Relaxed structures from a DFT study of AlHMe2 adsorbed on TiN(111), with a full layer of NH in the places of the next N

They can include metastable forms and reference structures, such as a clean host or a free molecule. Learned potentials proposed many of the starting structures, and made any amorphous part.

A slab (AlC2H19N48O12Ti48), relaxed in r2SCAN+rVV10 with the first 48 atoms held:
130
Lattice="10.3475 0 0 -5.1737 8.9612 0 0 0 31" pbc="T T F"
O 1.725 0 5
O 6.898 0 5
O -0.862 1.494 5
O 4.311 1.494 5
O 1.725 2.987 5
O 6.898 2.987 5
O -0.862 4.481 5
O 4.311 4.481 5
O -3.449 5.974 5
O 1.725 5.974 5
O -0.862 7.468 5
O 4.311 7.468 5
Ti 3.449 0 5.95
Ti 8.623 0 5.95
Ti 0.862 1.494 5.95
Ti 6.036 1.494 5.95
Ti -1.725 2.987 5.95
Ti 3.449 2.987 5.95
Ti 0.862 4.481 5.95
Ti 6.036 4.481 5.95
Ti -1.725 5.974 5.95
Ti 3.449 5.974 5.95
Ti -4.311 7.468 5.95
Ti 0.862 7.468 5.95
N 0 0 7.17
N 5.174 0 7.17
N 2.587 1.494 7.17
N 7.761 1.494 7.17
N 0 2.987 7.17
N 5.174 2.987 7.17
N -2.587 4.481 7.17
N 2.587 4.481 7.17
N 0 5.974 7.17
N 5.174 5.974 7.17
N -2.587 7.468 7.17
N 2.587 7.468 7.17
Ti 1.725 0 8.389
Ti 6.898 0 8.389
Ti -0.862 1.494 8.389
Ti 4.311 1.494 8.389
Ti 1.725 2.987 8.389
Ti 6.898 2.987 8.389
Ti -0.862 4.481 8.389
Ti 4.311 4.481 8.389
Ti -3.449 5.974 8.389
Ti 1.725 5.974 8.389
Ti -0.862 7.468 8.389
Ti 4.311 7.468 8.389
N 8.626 0.001 9.612
N 0.86 1.497 9.61
N 6.038 1.493 9.609
N -1.725 2.991 9.613
N 3.449 2.987 9.61
N 0.86 4.483 9.613
N 6.034 4.477 9.612
N -1.727 5.975 9.611
N 3.45 5.974 9.61
N -4.312 7.468 9.611
N 0.866 7.467 9.609
N -1.724 8.959 9.61
Ti 0.006 0.006 10.84
Ti 2.582 1.492 10.827
Ti 7.763 1.498 10.831
Ti 0 2.987 10.833
Ti 5.171 2.975 10.838
Ti -2.589 4.488 10.839
Ti 2.586 4.48 10.828
Ti -0.006 5.983 10.839
Ti 5.177 5.975 10.836
Ti -2.589 7.468 10.834
Ti 2.594 7.468 10.833
Ti 0.004 8.959 10.831
N 4.315 1.491 12.045
N 4.31 4.476 12.046
N 1.724 5.972 12.049
N -0.861 7.466 12.048
N 6.901 0.001 12.051
N -0.86 1.496 12.054
N 1.723 2.986 12.051
N 6.9 2.986 12.053
N -0.87 4.498 12.058
N -3.444 5.98 12.059
N 4.312 7.468 12.05
N -3.449 8.957 12.053
Ti 3.49 0.024 13.218
Ti 8.635 0 13.286
Ti 0.869 1.495 13.295
Ti 6.05 1.494 13.299
Ti -1.721 2.994 13.286
Ti 3.452 2.985 13.283
Ti 0.859 4.493 13.298
Ti 6.039 4.479 13.284
Ti -1.727 5.996 13.308
Ti 3.449 5.969 13.289
Ti 0.868 7.471 13.293
Ti 6.015 7.45 13.277
N 0.014 5.974 14.332
N 5.154 5.961 14.329
N 2.593 7.467 14.349
N 0.004 8.959 14.348
N 2.591 1.477 14.352
N 7.767 1.495 14.356
N 0.002 2.989 14.354
N 5.174 2.983 14.353
N -2.585 4.485 14.351
N 2.589 4.472 14.35
N -5.166 8.958 14.359
N -2.632 7.443 14.537
H -2.743 8.397 14.924
H -0.16 5.998 15.347
H 5.227 5.965 15.341
H 2.627 1.533 15.366
H 7.769 1.48 15.371
H -0.003 2.999 15.37
H 5.161 2.99 15.368
H -2.567 4.446 15.367
H 2.578 4.476 15.365
H 2.567 7.445 15.364
H -0.056 8.925 15.362
H 5.17 8.939 15.375
Al -2.491 6.958 16.479
H -1.098 6.142 16.713
H 6.164 4.908 16.889
H 3.598 0.434 17.033
H 1.838 0.403 17.158
C 6.351 5.92 17.265
H 5.39 6.451 17.273
C -2.428 8.768 17.322
H 6.62 5.799 18.323
H -2.351 8.642 18.408

A slab (AlC2H19N48O12Ti48), relaxed in r2SCAN+rVV10 with the first 48 atoms held:
130
Lattice="10.3475 0 0 -5.1737 8.9612 0 0 0 31" pbc="T T F"
O 1.725 0 5
O 6.898 0 5
O -0.862 1.494 5
O 4.311 1.494 5
O 1.725 2.987 5
O 6.898 2.987 5
O -0.862 4.481 5
O 4.311 4.481 5
O -3.449 5.974 5
O 1.725 5.974 5
O -0.862 7.468 5
O 4.311 7.468 5
Ti 3.449 0 5.95
Ti 8.623 0 5.95
Ti 0.862 1.494 5.95
Ti 6.036 1.494 5.95
Ti -1.725 2.987 5.95
Ti 3.449 2.987 5.95
Ti 0.862 4.481 5.95
Ti 6.036 4.481 5.95
Ti -1.725 5.974 5.95
Ti 3.449 5.974 5.95
Ti -4.311 7.468 5.95
Ti 0.862 7.468 5.95
N 0 0 7.17
N 5.174 0 7.17
N 2.587 1.494 7.17
N 7.761 1.494 7.17
N 0 2.987 7.17
N 5.174 2.987 7.17
N -2.587 4.481 7.17
N 2.587 4.481 7.17
N 0 5.974 7.17
N 5.174 5.974 7.17
N -2.587 7.468 7.17
N 2.587 7.468 7.17
Ti 1.725 0 8.389
Ti 6.898 0 8.389
Ti -0.862 1.494 8.389
Ti 4.311 1.494 8.389
Ti 1.725 2.987 8.389
Ti 6.898 2.987 8.389
Ti -0.862 4.481 8.389
Ti 4.311 4.481 8.389
Ti -3.449 5.974 8.389
Ti 1.725 5.974 8.389
Ti -0.862 7.468 8.389
Ti 4.311 7.468 8.389
N 3.45 0.001 9.611
N 0.862 1.493 9.611
N 6.037 1.494 9.609
N -1.723 2.988 9.61
N 3.454 2.987 9.612
N 0.864 4.479 9.611
N 6.036 4.483 9.609
N -1.726 5.978 9.609
N 3.447 5.972 9.613
N -4.314 7.47 9.612
N 0.861 7.465 9.613
N 3.448 8.958 9.61
Ti 5.177 0.002 10.828
Ti 10.341 0.004 10.841
Ti 2.585 1.496 10.836
Ti 7.766 1.491 10.828
Ti 0.003 2.986 10.833
Ti 5.187 2.991 10.839
Ti -2.585 4.486 10.831
Ti 2.584 4.477 10.838
Ti -0.003 5.967 10.838
Ti 5.17 5.975 10.831
Ti -2.588 7.473 10.833
Ti 2.588 7.469 10.833
N 1.725 0.001 12.05
N 4.316 1.495 12.047
N 6.901 2.993 12.046
N -0.86 4.483 12.047
N -0.86 7.468 12.049
N -0.857 1.496 12.053
N 1.718 2.989 12.059
N 4.312 4.483 12.052
N -3.45 5.976 12.051
N 1.714 5.959 12.058
N 4.309 7.469 12.054
N 1.727 8.96 12.051
Ti 8.589 3.013 13.218
Ti 3.459 0.008 13.288
Ti 8.623 0.007 13.294
Ti 0.891 1.489 13.28
Ti 6.043 1.501 13.284
Ti 3.456 2.995 13.283
Ti 0.851 4.475 13.306
Ti 6.038 4.495 13.299
Ti -1.723 5.983 13.293
Ti 3.45 5.978 13.286
Ti -4.311 7.482 13.287
Ti 0.86 7.464 13.296
N 2.607 1.484 14.329
N -2.585 4.486 14.349
N -0.007 5.987 14.332
N -2.588 7.474 14.349
N -0.001 0.008 14.359
N 5.181 0.006 14.35
N 7.774 1.505 14.352
N 5.178 2.99 14.353
N 2.582 4.481 14.351
N 5.17 5.98 14.356
N 2.585 7.468 14.355
N 0.042 2.959 14.538
H -0.732 2.393 14.93
H 2.554 1.54 15.341
H 0.05 5.819 15.346
H 0.007 0.001 15.375
H 7.697 1.5 15.365
H 5.163 2.968 15.368
H -2.535 4.444 15.362
H 2.594 4.509 15.367
H 5.169 5.979 15.371
H 2.563 7.449 15.37
H -2.569 7.456 15.364
H -0.005 8.948 15.365
Al 0.393 3.321 16.481
H 0.389 4.934 16.717
H 3.021 2.901 16.878
H 8.178 2.876 17.041
H 9.093 1.372 17.154
H 2.084 1.459 17.285
C -1.197 2.455 17.326
C 2.056 2.556 17.264
H 2.029 2.863 18.317
H -1.124 2.579 18.412

A slab (AlC2H19N48O12Ti48), relaxed in r2SCAN+rVV10 with the first 48 atoms held:
130
Lattice="10.3475 0 0 -5.1737 8.9612 0 0 0 31" pbc="T T F"
O 1.725 0 5
O 6.898 0 5
O -0.862 1.494 5
O 4.311 1.494 5
O 1.725 2.987 5
O 6.898 2.987 5
O -0.862 4.481 5
O 4.311 4.481 5
O -3.449 5.974 5
O 1.725 5.974 5
O -0.862 7.468 5
O 4.311 7.468 5
Ti 3.449 0 5.95
Ti 8.623 0 5.95
Ti 0.862 1.494 5.95
Ti 6.036 1.494 5.95
Ti -1.725 2.987 5.95
Ti 3.449 2.987 5.95
Ti 0.862 4.481 5.95
Ti 6.036 4.481 5.95
Ti -1.725 5.974 5.95
Ti 3.449 5.974 5.95
Ti -4.311 7.468 5.95
Ti 0.862 7.468 5.95
N 0 0 7.17
N 5.174 0 7.17
N 2.587 1.494 7.17
N 7.761 1.494 7.17
N 0 2.987 7.17
N 5.174 2.987 7.17
N -2.587 4.481 7.17
N 2.587 4.481 7.17
N 0 5.974 7.17
N 5.174 5.974 7.17
N -2.587 7.468 7.17
N 2.587 7.468 7.17
Ti 1.725 0 8.389
Ti 6.898 0 8.389
Ti -0.862 1.494 8.389
Ti 4.311 1.494 8.389
Ti 1.725 2.987 8.389
Ti 6.898 2.987 8.389
Ti -0.862 4.481 8.389
Ti 4.311 4.481 8.389
Ti -3.449 5.974 8.389
Ti 1.725 5.974 8.389
Ti -0.862 7.468 8.389
Ti 4.311 7.468 8.389
N 8.613 0.008 9.615
N 0.859 1.491 9.608
N 6.032 1.498 9.614
N -1.72 2.989 9.614
N 3.449 2.986 9.611
N 0.868 4.479 9.614
N 6.042 4.481 9.618
N -1.714 5.969 9.615
N 3.447 5.98 9.618
N 0.861 7.472 9.613
N 6.034 7.465 9.614
N -1.725 8.958 9.608
Ti 5.166 0.009 10.838
Ti 2.581 1.484 10.843
Ti 7.746 1.515 10.849
Ti 0.011 2.985 10.839
Ti 5.163 3.001 10.849
Ti 2.604 4.479 10.85
Ti 0.025 5.973 10.849
Ti -2.584 7.452 10.83
Ti 5.158 8.956 10.83
Ti -2.57 4.482 10.854
Ti 5.169 5.967 10.854
Ti 2.58 7.483 10.854
N 1.729 0.008 12.028
N 6.89 0.007 12.062
N 4.308 1.498 12.051
N 9.477 1.494 12.052
N 1.73 2.987 12.052
N 6.885 2.996 12.067
N -0.853 4.477 12.063
N 4.307 4.474 12.072
N 1.739 5.968 12.066
N 6.895 5.971 12.059
N -0.858 7.461 12.052
N 4.31 7.464 12.058
Ti 3.425 2.944 13.248
Ti 6.046 4.444 13.233
Ti 3.412 5.967 13.234
Ti -4.274 7.535 13.227
Ti 0.853 1.501 13.274
Ti 6.039 1.456 13.257
Ti 8.617 2.986 13.295
Ti 0.828 4.466 13.256
Ti -1.729 5.974 13.294
Ti 0.864 7.462 13.295
Ti -1.714 8.956 13.272
Ti 3.45 8.959 13.293
N 2.571 1.464 14.316
N 0.002 0.013 14.351
N 7.74 1.499 14.374
N -0.002 2.985 14.366
N 7.738 4.49 14.374
N 0.014 5.96 14.374
N -2.578 7.475 14.351
N 2.605 7.455 14.373
N -0.001 8.957 14.366
N 5.241 6.098 14.496
N 5.115 3.072 14.558
N 2.694 4.478 14.557
H 5.933 5.7 15.128
H 4.563 6.498 15.141
H 5.734 2.526 15.168
H 1.904 4.717 15.167
H 2.56 1.44 15.327
H 7.814 1.424 15.384
H -0.005 2.946 15.38
H 7.787 4.4 15.385
H -0.085 5.986 15.384
H -2.618 7.501 15.365
H 2.502 7.451 15.384
H -0.037 8.938 15.38
H -5.13 8.952 15.365
Al 3.921 3.807 15.914
H 1.984 2.333 16.981
H 3.506 1.465 17.097
C 3.062 2.469 17.137
H 5.82 5.284 17.09
C 4.74 5.118 17.192
H 4.283 6.117 17.179
H 3.175 2.799 18.174
H 4.591 4.739 18.207

A slab (AlC2H19N48O12Ti48), relaxed in rev-vdW-DF2 with the first 48 atoms held:
130
Lattice="10.362 0 0 -5.181 8.9737 0 0 0 31.0434" pbc="T T F"
O 1.727 0 5.007
O 6.908 0 5.007
O -0.863 1.496 5.007
O 4.317 1.496 5.007
O 1.727 2.991 5.007
O 6.908 2.991 5.007
O -0.863 4.487 5.007
O 4.317 4.487 5.007
O -3.454 5.982 5.007
O 1.727 5.982 5.007
O -0.863 7.479 5.007
O 4.317 7.479 5.007
Ti 3.454 0 5.958
Ti 8.635 0 5.958
Ti 0.863 1.496 5.958
Ti 6.045 1.496 5.958
Ti -1.727 2.991 5.958
Ti 3.454 2.991 5.958
Ti 0.863 4.487 5.958
Ti 6.045 4.487 5.958
Ti -1.727 5.982 5.958
Ti 3.454 5.982 5.958
Ti -4.317 7.479 5.958
Ti 0.863 7.479 5.958
N 0 0 7.18
N 5.181 0 7.18
N 2.591 1.496 7.18
N 7.772 1.496 7.18
N 0 2.991 7.18
N 5.181 2.991 7.18
N -2.591 4.487 7.18
N 2.591 4.487 7.18
N 0 5.982 7.18
N 5.181 5.982 7.18
N -2.591 7.479 7.18
N 2.591 7.479 7.18
Ti 1.727 0 8.401
Ti 6.908 0 8.401
Ti -0.863 1.496 8.401
Ti 4.317 1.496 8.401
Ti 1.727 2.991 8.401
Ti 6.908 2.991 8.401
Ti -0.863 4.487 8.401
Ti 4.317 4.487 8.401
Ti -3.454 5.982 8.401
Ti 1.727 5.982 8.401
Ti -0.863 7.479 8.401
Ti 4.317 7.479 8.401
N 8.634 0.004 9.625
N 0.864 1.496 9.623
N 6.043 1.493 9.622
N -1.727 2.992 9.624
N 3.455 2.992 9.622
N 0.868 4.488 9.625
N 6.046 4.488 9.624
N -1.726 5.981 9.625
N 3.455 5.985 9.621
N -4.318 7.482 9.624
N 0.862 7.477 9.626
N -1.728 8.971 9.627
Ti 0.001 0.007 10.849
Ti 2.592 1.498 10.844
Ti 0 2.993 10.848
Ti 5.186 2.986 10.844
Ti 5.182 5.989 10.846
Ti 2.591 7.479 10.846
Ti 5.183 0.002 10.851
Ti 7.764 1.5 10.855
Ti -2.587 4.489 10.852
Ti 2.606 4.491 10.851
Ti -0.004 5.983 10.854
Ti -2.591 7.469 10.857
N 1.727 0.003 12.065
N 6.905 0 12.069
N -0.862 1.497 12.065
N 4.321 1.496 12.066
N 1.732 2.99 12.061
N 6.914 2.995 12.069
N -0.872 4.491 12.073
N 4.321 4.493 12.062
N -3.449 5.985 12.067
N 1.728 5.985 12.064
N -0.873 7.462 12.079
N 4.316 7.48 12.066
Ti 6.011 4.51 13.234
Ti 3.455 0.002 13.3
Ti 8.633 0.009 13.297
Ti 0.87 1.506 13.318
Ti 6.048 1.504 13.308
Ti -1.698 2.982 13.293
Ti 3.461 2.998 13.297
Ti 0.87 4.486 13.282
Ti -1.737 5.974 13.347
Ti 3.451 5.992 13.314
Ti 0.862 7.482 13.302
Ti 6.039 7.483 13.301
N -0.001 0.002 14.377
N 5.18 0.002 14.379
N 2.6 1.499 14.379
N 7.772 1.5 14.38
N 0.022 2.979 14.351
N 5.196 3.004 14.38
N 2.592 4.489 14.376
N 0.002 5.975 14.377
N 5.181 5.985 14.375
N -2.6 7.49 14.36
N 2.585 7.48 14.382
N -2.534 4.462 14.568
H 7.009 3.957 14.977
H -0.004 0.007 15.401
H 5.171 0.002 15.404
H 2.586 1.496 15.403
H 7.792 1.509 15.405
H 5.115 2.982 15.402
H -0.079 3.141 15.373
H 2.547 4.463 15.399
H 5.204 5.946 15.399
H 0.069 5.954 15.4
H -2.593 7.448 15.383
H 2.586 7.488 15.406
Al -2.048 4.672 16.528
H -0.585 3.957 16.722
H -1.199 7.191 16.93
H 6.732 2.577 17.069
H 5.837 4.104 17.252
C -1.976 6.508 17.316
H -2.937 7.055 17.311
C 6.829 3.631 17.385
H -1.737 6.35 18.383
H 7.004 3.607 18.475

A slab (AlC2H19N48O12Ti48), relaxed in vdW-DF2 with the first 48 atoms held:
130
Lattice="10.6041 0 0 -5.3021 9.1834 0 0 0 31.7688" pbc="T T F"
O 1.768 0 5.124
O 7.069 0 5.124
O -0.883 1.531 5.124
O 4.418 1.531 5.124
O 1.768 3.061 5.124
O 7.069 3.061 5.124
O -0.883 4.592 5.124
O 4.418 4.592 5.124
O -3.535 6.122 5.124
O 1.768 6.122 5.124
O -0.883 7.653 5.124
O 4.418 7.653 5.124
Ti 3.534 0 6.098
Ti 8.837 0 6.098
Ti 0.883 1.531 6.098
Ti 6.186 1.531 6.098
Ti -1.768 3.061 6.098
Ti 3.534 3.061 6.098
Ti 0.883 4.592 6.098
Ti 6.186 4.592 6.098
Ti -1.768 6.122 6.098
Ti 3.534 6.122 6.098
Ti -4.418 7.653 6.098
Ti 0.883 7.653 6.098
N 0 0 7.348
N 5.302 0 7.348
N 2.651 1.531 7.348
N 7.953 1.531 7.348
N 0 3.061 7.348
N 5.302 3.061 7.348
N -2.651 4.592 7.348
N 2.651 4.592 7.348
N 0 6.122 7.348
N 5.302 6.122 7.348
N -2.651 7.653 7.348
N 2.651 7.653 7.348
Ti 1.768 0 8.597
Ti 7.069 0 8.597
Ti -0.883 1.531 8.597
Ti 4.418 1.531 8.597
Ti 1.768 3.061 8.597
Ti 7.069 3.061 8.597
Ti -0.883 4.592 8.597
Ti 4.418 4.592 8.597
Ti -3.535 6.122 8.597
Ti 1.768 6.122 8.597
Ti -0.883 7.653 8.597
Ti 4.418 7.653 8.597
N 8.835 0.004 9.85
N 0.883 1.532 9.847
N 6.186 1.528 9.844
N -1.767 3.063 9.849
N 3.536 3.061 9.844
N 6.189 4.593 9.848
N -1.766 6.12 9.849
N 3.536 6.125 9.844
N -4.418 7.657 9.847
N 0.882 7.651 9.849
N 0.888 4.592 9.851
N -1.768 9.18 9.851
Ti 0.005 0.004 11.099
Ti 5.309 0.005 11.098
Ti 2.649 1.536 11.093
Ti 7.945 1.541 11.113
Ti 5.306 3.05 11.09
Ti -0.004 3.058 11.105
Ti -2.641 4.595 11.11
Ti 2.675 4.596 11.106
Ti -0.008 6.126 11.111
Ti 5.304 6.133 11.093
Ti -2.652 7.638 11.114
Ti 2.652 7.649 11.096
N 1.766 0.001 12.34
N 7.067 0.001 12.345
N -0.886 1.534 12.347
N 4.421 1.531 12.342
N 1.772 3.058 12.338
N 4.421 4.595 12.336
N -3.528 6.122 12.35
N 1.77 6.124 12.342
N 4.418 7.652 12.344
N 7.077 3.064 12.35
N -0.898 4.595 12.362
N -0.891 7.641 12.354
Ti 6.13 4.605 13.512
Ti 8.836 0.015 13.605
Ti 0.892 1.534 13.631
Ti 6.185 1.542 13.628
Ti -1.745 3.061 13.644
Ti 3.537 3.06 13.62
Ti 0.893 4.593 13.589
Ti 3.528 6.137 13.637
Ti 0.883 7.66 13.614
Ti 6.178 7.652 13.619
Ti -1.765 9.177 13.602
Ti -1.774 6.112 13.684
N 0.001 0 14.688
N 5.301 0.002 14.69
N 2.657 1.529 14.689
N 7.949 1.53 14.696
N 0.029 3.045 14.661
N 5.306 3.068 14.686
N 2.653 4.593 14.687
N 0.014 6.122 14.685
N 5.301 6.122 14.687
N -2.662 7.665 14.679
N 2.647 7.656 14.694
N -2.549 4.575 14.928
H 7.15 4.313 15.348
H 5.286 0.001 15.71
H 10.598 0.003 15.708
H 2.66 1.518 15.709
H 7.943 1.532 15.715
H 5.27 3.061 15.705
H -0.017 3.153 15.681
H 2.618 4.572 15.707
H 0.076 6.111 15.703
H 5.312 6.089 15.706
H -2.671 7.667 15.696
H 2.647 7.673 15.713
Al -2.038 4.673 16.966
H -0.581 3.991 17.118
H -1.27 7.213 17.321
H 7.019 2.545 17.437
H 6.084 4.031 17.624
H -3.004 7.045 17.643
C -2.034 6.534 17.717
C 7.078 3.587 17.777
H -1.83 6.441 18.792
H 7.223 3.547 18.864

A slab (AlC2H19N48O12Ti48), relaxed in rev-vdW-DF2 with the first 48 atoms held:
130
Lattice="10.362 0 0 -5.181 8.9737 0 0 0 31.0434" pbc="T T F"
O 1.727 0 5.007
O 6.908 0 5.007
O -0.863 1.496 5.007
O 4.317 1.496 5.007
O 1.727 2.991 5.007
O 6.908 2.991 5.007
O -0.863 4.487 5.007
O 4.317 4.487 5.007
O -3.454 5.982 5.007
O 1.727 5.982 5.007
O -0.863 7.479 5.007
O 4.317 7.479 5.007
Ti 3.454 0 5.958
Ti 8.635 0 5.958
Ti 0.863 1.496 5.958
Ti 6.045 1.496 5.958
Ti -1.727 2.991 5.958
Ti 3.454 2.991 5.958
Ti 0.863 4.487 5.958
Ti 6.045 4.487 5.958
Ti -1.727 5.982 5.958
Ti 3.454 5.982 5.958
Ti -4.317 7.479 5.958
Ti 0.863 7.479 5.958
N 0 0 7.18
N 5.181 0 7.18
N 2.591 1.496 7.18
N 7.772 1.496 7.18
N 0 2.991 7.18
N 5.181 2.991 7.18
N -2.591 4.487 7.18
N 2.591 4.487 7.18
N 0 5.982 7.18
N 5.181 5.982 7.18
N -2.591 7.479 7.18
N 2.591 7.479 7.18
Ti 1.727 0 8.401
Ti 6.908 0 8.401
Ti -0.863 1.496 8.401
Ti 4.317 1.496 8.401
Ti 1.727 2.991 8.401
Ti 6.908 2.991 8.401
Ti -0.863 4.487 8.401
Ti 4.317 4.487 8.401
Ti -3.454 5.982 8.401
Ti 1.727 5.982 8.401
Ti -0.863 7.479 8.401
Ti 4.317 7.479 8.401
N 8.626 0.008 9.628
N 0.861 1.494 9.621
N 6.04 1.5 9.627
N -1.723 2.993 9.627
N 3.454 2.991 9.625
N 0.87 4.486 9.627
N 6.05 4.488 9.631
N -1.716 5.978 9.628
N 3.452 5.988 9.631
N 0.863 7.482 9.627
N 6.043 7.476 9.628
N -1.727 8.97 9.622
Ti -2.587 7.463 10.848
Ti 5.166 8.971 10.847
Ti 5.174 0.008 10.852
Ti 2.585 1.487 10.857
Ti 7.759 1.517 10.863
Ti 0.011 2.989 10.854
Ti 5.172 3.004 10.864
Ti -2.574 4.49 10.869
Ti 2.607 4.486 10.865
Ti 0.024 5.983 10.863
Ti 5.177 5.976 10.87
Ti 2.584 7.494 10.868
N 1.732 0.009 12.045
N 6.9 0.006 12.077
N 4.315 1.5 12.066
N 9.491 1.497 12.068
N 1.735 2.992 12.069
N 6.893 3 12.082
N -0.853 4.484 12.078
N 4.313 4.481 12.088
N 1.742 5.975 12.082
N 6.904 5.979 12.076
N -0.859 7.47 12.067
N 4.317 7.475 12.075
Ti -4.28 7.545 13.245
Ti 0.856 1.504 13.289
Ti 6.047 1.454 13.274
Ti 3.433 2.949 13.27
Ti 8.628 2.987 13.306
Ti 0.826 4.473 13.273
Ti 6.055 4.451 13.251
Ti -1.734 5.981 13.307
Ti 3.417 5.978 13.254
Ti 0.863 7.47 13.306
Ti -1.716 8.968 13.283
Ti 3.457 8.97 13.305
N 2.579 1.467 14.344
N 0.003 0.015 14.377
N 7.751 1.5 14.401
N -0.003 2.99 14.392
N 7.747 4.495 14.399
N 0.013 5.967 14.4
N -2.582 7.486 14.377
N 2.608 7.466 14.399
N 0 8.967 14.391
N 5.246 6.111 14.525
N 5.124 3.064 14.577
N 2.703 4.492 14.579
H 5.775 2.54 15.188
H 1.896 4.714 15.19
H 5.942 5.698 15.158
H 4.564 6.52 15.175
H 2.572 1.438 15.364
H 7.831 1.422 15.42
H -0.013 2.954 15.415
H 7.805 4.403 15.419
H -0.088 5.995 15.42
H -2.617 7.512 15.4
H 2.497 7.47 15.418
H -0.035 8.948 15.415
H -5.138 8.971 15.401
Al 3.926 3.802 15.948
H 1.874 2.373 16.924
H 5.973 5.168 17.05
C 2.931 2.561 17.183
C 4.893 5.015 17.233
H 3.408 1.57 17.304
H 4.452 6.025 17.325
H 2.924 3.007 18.192
H 4.816 4.562 18.235

A slab (AlC2H19N48O12Ti48), relaxed in vdW-DF2 with the first 48 atoms held:
130
Lattice="10.6041 0 0 -5.3021 9.1834 0 0 0 31.7688" pbc="T T F"
O 1.768 0 5.124
O 7.069 0 5.124
O -0.883 1.531 5.124
O 4.418 1.531 5.124
O 1.768 3.061 5.124
O 7.069 3.061 5.124
O -0.883 4.592 5.124
O 4.418 4.592 5.124
O -3.535 6.122 5.124
O 1.768 6.122 5.124
O -0.883 7.653 5.124
O 4.418 7.653 5.124
Ti 3.534 0 6.098
Ti 8.837 0 6.098
Ti 0.883 1.531 6.098
Ti 6.186 1.531 6.098
Ti -1.768 3.061 6.098
Ti 3.534 3.061 6.098
Ti 0.883 4.592 6.098
Ti 6.186 4.592 6.098
Ti -1.768 6.122 6.098
Ti 3.534 6.122 6.098
Ti -4.418 7.653 6.098
Ti 0.883 7.653 6.098
N 0 0 7.348
N 5.302 0 7.348
N 2.651 1.531 7.348
N 7.953 1.531 7.348
N 0 3.061 7.348
N 5.302 3.061 7.348
N -2.651 4.592 7.348
N 2.651 4.592 7.348
N 0 6.122 7.348
N 5.302 6.122 7.348
N -2.651 7.653 7.348
N 2.651 7.653 7.348
Ti 1.768 0 8.597
Ti 7.069 0 8.597
Ti -0.883 1.531 8.597
Ti 4.418 1.531 8.597
Ti 1.768 3.061 8.597
Ti 7.069 3.061 8.597
Ti -0.883 4.592 8.597
Ti 4.418 4.592 8.597
Ti -3.535 6.122 8.597
Ti 1.768 6.122 8.597
Ti -0.883 7.653 8.597
Ti 4.418 7.653 8.597
N 0.881 1.528 9.843
N -1.763 3.063 9.85
N 3.534 3.061 9.848
N 0.883 7.658 9.85
N -1.768 9.18 9.843
N 8.826 0.009 9.851
N 6.181 1.536 9.85
N 0.89 4.591 9.85
N 6.192 4.593 9.856
N -1.755 6.118 9.851
N 3.533 6.128 9.856
N 6.184 7.65 9.851
Ti 5.293 0.011 11.103
Ti 2.643 1.516 11.113
Ti 7.939 1.56 11.117
Ti 0.013 3.058 11.102
Ti 5.288 3.079 11.117
Ti -2.629 4.598 11.123
Ti 2.673 4.588 11.116
Ti 0.033 6.125 11.117
Ti 5.298 6.115 11.124
Ti -2.646 7.636 11.093
Ti 2.645 7.676 11.123
Ti 5.285 9.179 11.093
N 1.77 0.006 12.319
N 4.415 1.538 12.348
N 9.712 1.531 12.345
N 1.775 3.062 12.348
N -0.879 7.646 12.345
N 7.06 0.008 12.357
N 7.052 3.073 12.365
N -0.873 4.588 12.357
N 4.415 4.586 12.376
N 1.786 6.113 12.365
N 7.064 6.118 12.356
N 4.417 7.646 12.356
Ti 0.871 1.54 13.599
Ti 6.196 1.478 13.575
Ti 3.506 3.014 13.581
Ti 8.83 3.056 13.63
Ti 6.198 4.539 13.563
Ti 0.833 4.573 13.575
Ti -1.775 6.122 13.625
Ti 3.481 6.106 13.561
Ti 0.882 7.645 13.631
Ti -4.375 7.727 13.553
Ti -1.754 9.178 13.599
Ti 3.538 9.177 13.625
N 2.628 1.494 14.649
N 0.002 0.018 14.686
N 7.935 1.533 14.71
N -0.003 3.056 14.704
N 7.938 4.599 14.711
N 0.011 6.108 14.71
N 2.665 7.642 14.71
N -2.636 7.664 14.686
N -0.003 9.179 14.704
N 5.233 3.178 14.928
N 2.781 4.586 14.927
N 5.394 6.276 14.86
H 5.835 2.6 15.527
H 1.984 4.829 15.528
H 6.08 5.888 15.505
H 4.707 6.678 15.496
H 2.599 1.448 15.661
H 7.985 1.478 15.728
H 0.001 3.027 15.724
H 7.975 4.532 15.729
H -0.063 6.124 15.728
H 2.588 7.641 15.728
H -2.672 7.686 15.705
H -5.263 9.181 15.705
H -0.031 9.168 15.724
Al 4.02 3.905 16.324
H 3.677 1.482 17.394
H 2.16 2.372 17.466
C 3.251 2.484 17.54
H 4.338 6.29 17.507
C 4.762 5.282 17.609
H 5.853 5.403 17.572
H 3.455 2.75 18.583
H 4.529 4.956 18.628
